Relaxed surfaces of Sc2CsN18W6Si6 (C2/m)

Miller indices refer to the conventional cell with roughly a = 5.0 Å, b = 8.7 Å, c = 18.9 Å, beta = 95.1°. A slab's termination, or an adsorbate's site, needn't be the most stable one. Unless it was free, the lattice is the bulk crystal's, which may come from another functional.

A (130) slab (5 Cs, 90 N, 10 Sc, 30 Si and 30 W atoms), relaxed in r2SCAN with the first 63 atoms held:
165
Lattice="8.72 0 0 1.4643 18.8255 0 0 0 29.5611" pbc="T T F"
N 1.476 0.918 12.496
N 4.362 0.92 12.46
N 7.247 0.917 12.496
N 1.464 3.448 12.602
N 4.362 3.449 12.587
N 7.259 3.434 12.602
Si 7.267 5.141 12.674
Si 1.457 5.167 12.676
Si 4.362 5.167 12.673
Cs 7.273 8.904 12.84
Si 1.465 12.641 13.007
Si 4.37 12.641 13.004
Si 7.28 12.667 13.005
N 1.465 14.359 13.092
N 4.363 14.36 13.077
N 7.288 14.373 13.077
N 1.465 16.888 13.22
N 4.351 16.889 13.184
N 7.3 16.891 13.183
W 2.92 2.148 13.384
W 5.801 2.148 13.387
W 8.723 2.149 13.366
N 2.918 12.078 13.827
N 5.831 12.087 13.817
N 8.726 12.078 13.816
Sc 2.919 18.26 14.097
Sc 8.732 18.26 14.097
N 1.461 5.617 14.378
N 4.356 5.608 14.378
N 7.269 5.617 14.368
W 1.464 15.546 14.828
W 4.386 15.547 14.807
W 7.267 15.547 14.811
N 2.887 0.804 15.011
N 5.836 0.805 15.011
N 8.722 0.807 14.975
N 2.899 3.321 15.117
N 5.824 3.335 15.117
N 8.722 3.336 15.102
Si 2.907 5.028 15.189
Si 5.817 5.054 15.19
Si 8.722 5.054 15.188
Cs 2.914 8.791 15.355
Si 5.825 12.528 15.522
Si 8.73 12.528 15.519
Si 2.92 12.554 15.52
N 5.825 14.246 15.607
N 8.723 14.247 15.592
N 2.928 14.26 15.592
N 2.94 16.778 15.698
N 5.825 16.775 15.735
N 8.711 16.776 15.699
W 1.441 2.034 15.902
W 4.364 2.036 15.881
W 7.28 2.035 15.899
N 1.471 11.974 16.332
N 4.366 11.965 16.331
N 7.279 11.965 16.341
Sc 4.373 18.147 16.612
Sc 7.279 18.147 16.612
N 2.909 5.504 16.883
N 5.822 5.504 16.893
N 8.716 5.495 16.893
Cs 2.921 7.632 7.686
N 1.469 17.066 8.257
Sc 2.917 18.633 9.089
Sc 8.736 18.635 9.087
N 1.473 5.884 9.518
N 4.345 5.873 9.517
N 7.269 5.894 9.522
N 8.722 1.014 9.832
W 1.465 16.008 9.75
W 4.475 15.8 9.89
W 7.176 15.802 9.89
N 2.841 0.997 9.987
N 5.883 0.999 9.983
Si 5.813 5.355 10.12
Si 8.727 5.355 10.119
N 2.898 3.525 10.183
N 5.831 3.541 10.182
N 8.717 3.542 10.162
Si 2.907 5.318 10.161
Si 5.825 12.63 10.331
N 2.938 14.529 10.347
Si 2.894 12.735 10.392
Si 8.755 12.738 10.384
N 8.709 14.531 10.358
N 5.827 14.457 10.549
N 2.971 17.065 10.647
N 8.681 17.068 10.647
N 5.825 17.062 10.715
W 1.446 2.313 10.823
W 4.363 2.305 10.789
W 7.274 2.319 10.816
N 4.348 12.243 11.326
N 7.302 12.232 11.334
N 1.463 12.262 11.347
Sc 4.374 18.441 11.591
Sc 7.278 18.443 11.59
N 2.909 5.701 11.958
N 5.819 5.716 11.956
N 8.718 5.71 11.957
W 2.897 15.66 12.288
W 5.824 15.652 12.33
W 8.755 15.665 12.287
W 2.901 15.431 17.342
W 8.748 15.428 17.341
W 5.825 15.423 17.371
N 4.363 0.712 17.504
N 1.488 0.711 17.56
N 7.234 0.71 17.559
N 1.458 3.218 17.625
N 4.361 3.225 17.602
N 7.266 3.217 17.625
Si 1.452 4.969 17.721
Si 4.367 4.971 17.698
Si 7.268 4.972 17.724
Si 4.353 12.38 18.047
Si 7.3 12.379 18.043
Si 1.468 12.37 18.052
N 1.465 14.13 18.112
N 4.372 14.132 18.126
N 7.276 14.133 18.129
N 1.464 16.634 18.301
N 4.359 16.633 18.263
N 7.29 16.634 18.262
W 8.721 1.926 18.398
W 2.922 1.952 18.413
W 5.802 1.952 18.412
N 2.922 11.807 18.765
N 5.827 11.809 18.753
N 8.733 11.816 18.766
N 4.36 5.41 19.343
Sc 3.003 17.981 19.33
Sc 8.648 17.983 19.33
N 1.46 5.418 19.375
N 7.265 5.408 19.381
W 1.46 15.239 19.913
W 4.261 15.228 19.94
W 7.376 15.239 19.937
N 8.722 0.598 20.07
N 2.897 0.663 20.087
N 5.826 0.663 20.087
N 8.723 3.167 20.181
N 2.908 3.189 20.26
N 5.813 3.191 20.267
Si 2.926 4.991 20.323
Si 5.796 4.986 20.306
Si 8.723 4.973 20.361
Si 5.83 11.573 20.477
N 2.954 13.922 20.523
N 8.682 13.93 20.532
Si 2.91 12.137 20.576
Si 8.743 12.163 20.569
N 2.97 16.431 20.647
N 8.674 16.434 20.648
W 4.362 1.84 20.815
W 1.449 1.865 20.831
W 7.273 1.866 20.832
N 5.821 15.075 21.009
Cs 9.28 8.756 21.241
N 7.296 11.52 21.19
N 1.46 11.594 21.185
N 4.383 11.591 21.208
Cs 5.775 13.262 23.41

A (131) slab (5 Cs, 90 N, 10 Sc, 30 Si and 30 W atoms), relaxed in r2SCAN with the first 63 atoms held:
165
Lattice="8.72 0 0 -2.8959 19.1048 0 0 0 29.0841" pbc="T T F"
W -1.454 15.435 12.414
W 1.463 15.432 12.431
W 4.385 15.436 12.411
Si 0.009 12.349 12.719
Si 5.824 12.349 12.721
Si 2.919 12.375 12.723
N 0.002 14.043 13.018
N 5.824 14.04 13.032
N 2.927 14.057 13.019
N 1.475 0.352 13.15
N 4.361 0.359 13.115
N 2.908 5.207 13.146
N 7.246 0.351 13.15
N -0.005 5.196 13.155
N 5.821 5.205 13.156
N 4.365 11.684 13.45
N -1.443 11.682 13.46
N 1.47 11.693 13.451
N -0.01 16.537 13.456
N 2.939 16.538 13.456
N 5.824 16.531 13.491
N 1.464 2.846 13.588
N 4.362 2.849 13.574
N 7.258 2.832 13.587
Si 1.456 4.54 13.887
Si 4.361 4.54 13.885
Si 7.266 4.514 13.883
W 0.003 1.457 14.175
W 2.92 1.454 14.192
W 5.8 1.453 14.195
Cs 7.273 8.223 14.542
Sc -1.442 17.775 14.542
Sc 4.372 17.775 14.542
W 0.025 14.993 14.889
W 2.906 14.992 14.892
W 5.823 14.989 14.909
Si -1.441 11.932 15.201
Si 1.464 11.906 15.2
Si 4.369 11.906 15.197
N -1.433 13.614 15.498
N 1.464 13.597 15.511
N 4.362 13.6 15.496
N 1.461 4.762 15.634
N 4.356 4.753 15.633
N 7.268 4.764 15.624
N -0.01 19.012 15.628
N 2.939 19.014 15.628
N 5.825 19.02 15.593
N 0.005 11.241 15.928
N 2.918 11.239 15.938
N 5.83 11.25 15.929
N -1.42 16.095 15.934
N 4.351 16.094 15.934
N 1.465 16.087 15.97
N 0.002 2.406 16.052
N 2.899 2.389 16.065
N 5.824 2.403 16.066
Si 0.002 4.097 16.363
Si 2.907 4.071 16.361
Si 5.817 4.097 16.365
W 1.441 1.01 16.673
W 4.363 1.014 16.653
W 7.28 1.011 16.67
Cs 7.368 6.579 5.809
N 1.535 1.377 8.258
N 7.173 1.386 8.257
N 5.808 6.149 8.329
N 2.919 6.156 8.343
N -0.02 6.196 8.354
N 4.357 3.565 8.515
N 5.799 17.32 8.564
N 1.465 3.828 8.792
N 7.246 3.834 8.811
Si 4.359 5.46 8.801
Si 1.446 5.616 8.906
Si 7.263 5.617 8.977
W -0.005 2.424 9.161
W 2.792 2.539 9.207
W 5.915 2.537 9.215
Cs 3.797 8.815 9.415
Sc -1.424 18.823 9.361
Sc 4.336 18.827 9.362
W 5.804 16.123 9.929
Si 1.528 12.684 10.03
Si 4.305 12.795 9.998
W 0.137 15.93 10.02
W 2.823 15.911 10.05
N -1.433 14.582 10.155
N 4.342 14.582 10.396
N -0.004 0.812 10.538
Si -1.449 12.952 10.538
N 1.462 14.486 10.468
N 2.89 0.83 10.601
N 5.822 0.83 10.602
N 4.361 5.584 10.681
N 1.452 5.684 10.753
N 7.262 5.69 10.785
N -0.009 12.198 10.987
N 2.93 12.186 11.021
N 5.824 12.22 10.984
N -1.399 17.023 10.96
N 4.33 17.043 10.982
N 1.464 17.059 11.029
N -0.002 3.285 11.102
N 2.88 3.292 11.128
N 5.836 3.292 11.136
Si 0.005 5.034 11.399
Si 2.9 5.039 11.393
Si 5.811 5.033 11.401
W 1.435 1.899 11.694
W 4.358 1.908 11.671
W 7.282 1.896 11.693
Sc -0.022 18.271 12.015
Sc 2.944 18.27 12.026
Sc -0.014 17.281 17.058
Sc 2.952 17.279 17.069
W 1.468 14.538 17.413
W 4.391 14.547 17.39
W -1.457 14.55 17.391
Si 0.015 11.413 17.683
Si 2.926 11.407 17.691
Si 5.82 11.412 17.686
N -0.01 13.154 17.948
N 2.946 13.154 17.956
N 5.828 13.161 17.982
N 0.002 4.226 18.101
N 5.834 4.249 18.097
N 2.895 4.26 18.063
N -1.4 18.508 18.103
N 1.465 18.492 18.055
N 4.329 18.528 18.124
N -1.436 10.756 18.299
N 4.374 10.762 18.332
N 1.465 10.862 18.403
Si 7.275 3.494 18.546
N 0.004 15.616 18.482
N 2.936 15.616 18.483
N 5.829 15.634 18.546
N 4.364 1.96 18.616
N 1.484 1.864 18.688
N 7.259 1.865 18.929
W 3.002 0.535 19.034
W 5.689 0.516 19.064
Si 1.521 3.651 19.086
Si 4.298 3.762 19.054
W 0.022 0.323 19.155
Cs 2.029 7.631 19.669
Sc -1.406 16.724 19.722
Sc 4.354 16.728 19.723
W -0.089 13.909 19.869
W 3.033 13.907 19.877
W 5.831 14.022 19.923
Si -1.437 10.829 20.107
Si 4.38 10.83 20.178
Si 1.467 10.986 20.283
N -1.42 12.612 20.273
N 4.36 12.618 20.292
N 5.85 18.231 20.52
N 1.469 12.881 20.569
N 2.906 10.29 20.741
N 5.846 10.25 20.73
N 0.017 10.297 20.755
N -1.348 15.06 20.827
N 4.291 15.069 20.826
Cs 7.177 9.867 23.275

A (130) slab (5 Cs, 90 N, 10 Sc, 30 Si and 30 W atoms), relaxed in r2SCAN with the first 59 atoms held:
165
Lattice="8.72 0 0 1.4643 18.8255 0 0 0 28.9545" pbc="T T F"
N 1.464 14.585 12.215
N 4.362 14.586 12.2
N 7.287 14.6 12.2
N 1.465 17.114 12.342
N 4.351 17.116 12.307
N 7.3 17.117 12.306
W 2.92 2.374 12.506
W 5.8 2.374 12.51
W 8.723 2.375 12.489
N 2.918 12.304 12.949
N 5.83 12.313 12.939
N 8.725 12.304 12.939
Sc 2.918 18.486 13.22
Sc 8.732 18.486 13.22
N 1.461 5.843 13.501
N 4.356 5.834 13.5
N 7.268 5.843 13.491
W 4.385 15.773 13.93
W 7.266 15.773 13.933
W 1.463 15.772 13.951
N 2.886 1.03 14.134
N 5.835 1.032 14.133
N 8.721 1.033 14.097
N 2.899 3.548 14.24
N 5.824 3.561 14.24
N 8.722 3.562 14.225
Si 2.907 5.254 14.312
Si 5.817 5.28 14.313
Si 8.722 5.28 14.31
Cs 2.913 9.017 14.477
Si 2.92 12.78 14.643
Si 5.825 12.754 14.644
Si 8.73 12.754 14.642
N 2.928 14.487 14.715
N 5.824 14.472 14.73
N 8.722 14.473 14.715
N 2.94 17.004 14.821
N 8.711 17.002 14.821
N 5.825 17.001 14.857
W 1.441 2.261 15.024
W 4.363 2.262 15.004
W 7.28 2.261 15.021
N 1.471 12.2 15.454
N 4.365 12.191 15.454
N 7.278 12.191 15.464
Sc 4.372 18.373 15.735
Sc 7.279 18.373 15.735
N 2.909 5.73 16.005
N 5.821 5.73 16.016
N 8.716 5.721 16.015
W 2.907 15.66 16.448
W 8.746 15.66 16.445
W 5.823 15.659 16.466
N 1.476 0.918 16.648
N 4.362 0.92 16.612
N 7.247 0.917 16.648
N 4.362 3.449 16.739
N 1.464 3.448 16.755
N 7.259 3.434 16.754
Cs 2.916 7.382 6.429
Sc 1.173 0.118 8.337
N 1.464 6.131 8.613
N 4.335 6.142 8.619
N 7.263 6.203 8.641
W 7.282 15.946 8.999
W 1.463 15.975 8.994
W 4.399 15.986 8.994
N 2.702 1.207 9.072
N 8.685 1.344 9.138
N 5.784 1.36 9.145
Si 5.809 5.623 9.216
Si 8.711 5.595 9.205
N 2.885 3.753 9.265
N 5.793 3.848 9.317
N 8.714 3.812 9.275
Si 2.901 5.573 9.271
Si 8.742 12.838 9.506
Si 2.911 12.853 9.521
Si 5.829 12.851 9.491
N 8.734 14.629 9.579
N 2.936 14.657 9.554
N 5.827 14.654 9.636
N 8.753 17.15 9.719
N 2.944 17.243 9.744
W 4.423 2.59 9.846
N 5.853 17.216 9.776
W 1.383 2.583 9.913
W 7.257 2.551 9.938
Cs 7.337 8.874 9.941
Sc 7.443 18.685 10.448
N 1.469 12.411 10.475
N 4.369 12.409 10.455
N 7.283 12.4 10.463
Sc 4.418 18.68 10.659
N 8.717 5.96 11.049
N 2.903 5.939 11.058
N 5.814 5.979 11.055
W 2.908 15.88 11.412
W 5.831 15.889 11.446
W 8.749 15.869 11.43
N 4.37 1.204 11.52
N 1.5 1.168 11.632
N 7.243 1.158 11.607
N 1.464 3.653 11.743
N 4.351 3.655 11.714
N 7.257 3.655 11.732
Si 1.446 5.425 11.78
Si 4.366 5.426 11.776
Si 7.264 5.421 11.777
Si 1.461 12.841 12.131
Si 4.375 12.84 12.116
Si 7.279 12.848 12.119
Si 1.452 5.194 16.839
Si 4.365 5.193 16.824
Si 7.267 5.186 16.835
Si 1.461 12.608 17.179
Si 4.381 12.609 17.175
Si 7.282 12.613 17.178
N 1.475 14.379 17.24
N 4.362 14.381 17.211
N 7.289 14.379 17.222
N 4.327 16.866 17.322
N 7.304 16.876 17.347
N 1.456 16.83 17.434
W 8.715 2.145 17.508
W 2.919 2.154 17.543
W 5.798 2.165 17.524
N 2.923 12.095 17.896
N 5.829 12.074 17.905
N 8.733 12.055 17.899
Sc 2.873 18.18 18.296
N 1.457 5.625 18.5
N 4.357 5.623 18.479
N 7.263 5.634 18.492
Sc 8.567 18.175 18.506
Cs 7.209 9.16 19.013
W 4.443 15.451 19.041
W 7.289 15.483 19.016
W 1.403 15.444 19.108
N 2.882 0.791 19.211
N 8.693 0.818 19.179
N 5.793 0.884 19.236
N 8.719 3.381 19.318
N 2.89 3.377 19.401
N 5.813 3.405 19.375
Si 2.915 5.181 19.433
Si 5.804 5.196 19.448
Si 8.717 5.183 19.463
N 8.753 14.186 19.638
Si 5.835 12.44 19.749
Si 8.737 12.411 19.739
Si 2.925 12.461 19.683
N 5.832 14.222 19.68
N 2.941 14.281 19.689
N 5.861 16.69 19.816
N 8.762 16.674 19.81
N 3.124 16.828 19.882
W 1.427 2.048 19.96
W 4.364 2.059 19.96
W 7.265 2.088 19.956
N 7.283 11.831 20.313
N 1.491 11.892 20.336
N 4.363 11.903 20.342
Sc 4.653 17.916 20.617
Cs 2.91 10.652 22.525
